Relaxed point defects in Ti2W7N10 (P4/mmm)

Each is one defect in a periodic cell, named by the atoms that it adds and removes. Nearby atoms may have rearranged, and its site needn't be the most stable one. Unless it was free, the lattice is the bulk crystal's, which may come from another functional.

One N vacancy (N49Ti10W35), relaxed in r2SCAN:
94
Lattice="-4.1078 -8.2157 0 -8.2157 4.1078 0 -4.1078 0 -12.3855" pbc="T T T"
N -8.217 -6.176 -10.313
N -14.392 -4.106 -10.313
N -10.276 -4.109 -10.291
N -6.162 -4.108 -10.291
N -8.215 -2.061 -10.293
N -12.324 -2.047 -10.291
N -10.263 0.001 -10.293
N -6.147 -0.002 -10.315
N -12.322 2.068 -10.314
N -8.216 2.054 -10.289
W -10.27 -6.162 -10.195
W -14.378 -2.054 -10.195
W -10.27 -2.054 -10.188
W -6.161 -2.054 -10.196
W -10.269 2.055 -10.195
W -8.215 -6.161 -8.273
W -14.379 -4.108 -8.273
W -10.271 -4.11 -8.265
W -6.163 -4.109 -8.265
W -12.325 -2.055 -8.264
W -8.214 -2.053 -8.266
W -4.107 -2.054 -8.275
W -10.271 0.001 -8.266
W -6.164 0 -8.274
W -8.216 2.054 -8.263
N -12.326 -4.107 -8.226
N -8.217 -4.109 -8.226
N -12.324 0.002 -8.226
N -8.215 0 -8.227
N -4.108 0 -8.237
N -8.216 -6.164 -6.198
W -6.162 -6.163 -6.193
N -10.271 -4.108 -6.187
N -6.161 -4.108 -6.192
N -12.324 -2.056 -6.187
W -10.271 -2.055 -6.194
N -8.216 -2.054 -6.193
W -6.161 -2.053 -6.192
N -4.107 -2.052 -6.198
N -10.27 0 -6.193
N -6.16 0 -6.198
N -2.054 0 -6.193
W -10.27 2.055 -6.193
N -8.216 2.056 -6.187
W -6.162 2.054 -6.193
N -8.217 -4.108 -4.159
N -4.108 -4.11 -4.159
N -8.215 0.001 -4.159
N -4.106 -0.001 -4.159
W -8.216 -6.162 -4.122
N -12.323 -4.108 -4.149
W -10.268 -4.108 -4.111
W -6.16 -4.109 -4.12
W -12.324 -2.054 -4.111
W -8.217 -2.055 -4.12
W -4.107 -2.053 -4.121
W -10.268 0.001 -4.121
W -6.161 0.002 -4.121
W -2.052 0 -4.113
W -8.216 2.053 -4.112
W -6.163 -6.162 -2.19
W -10.27 -2.054 -2.19
W -6.162 -2.054 -2.198
W -2.054 -2.054 -2.19
W -6.161 2.055 -2.19
N -8.216 -6.162 -2.096
N -4.11 -6.176 -2.072
N -10.284 -4.106 -2.071
N -6.168 -4.109 -2.093
N -4.107 -2.06 -2.095
N -8.217 -2.047 -2.093
N -10.269 0 -2.095
N -6.155 0.001 -2.094
N -2.039 -0.001 -2.073
N -8.214 2.068 -2.072
N -6.137 -6.182 0
Ti -4.117 -5.938 0.001
Ti -10.046 -4.099 0.001
N -8.211 -4.101 0
Ti -6.225 -4.1 0
N -4.115 -4.103 0
Ti -2.054 -4.108 0
N -10.29 -2.079 0
N -6.162 -2.054 0
Ti -4.116 -2.118 0
Ti -8.208 -1.99 0
N -2.033 -2.029 0
N -8.208 -0.005 0
Ti -6.098 -0.008 0
N -4.113 -0.007 0
Ti -2.277 -0.009 -0.001
Ti -8.207 1.83 -0.001
N -6.187 2.074 0
Ti -4.108 2.054 0
